Relaxed crystal structures

HgUSe (I4/mmm), relaxed in PBE:
{"group": "I4/mmm", "cell": {"a": 4.137, "c": 17.056}, "sites": [["U", "4e", 0, 0, 0.1582], ["Hg", "4c", 0, 0.5, 0], ["Se", "4e", 0, 0, 0.3281]]}

AuUSe (I4/mmm), relaxed in PBE:
{"group": "I4/mmm", "cell": {"a": 4.042, "c": 16.898}, "sites": [["U", "4e", 0, 0, 0.1457], ["Au", "4c", 0, 0.5, 0], ["Se", "4e", 0, 0, 0.3201]]}
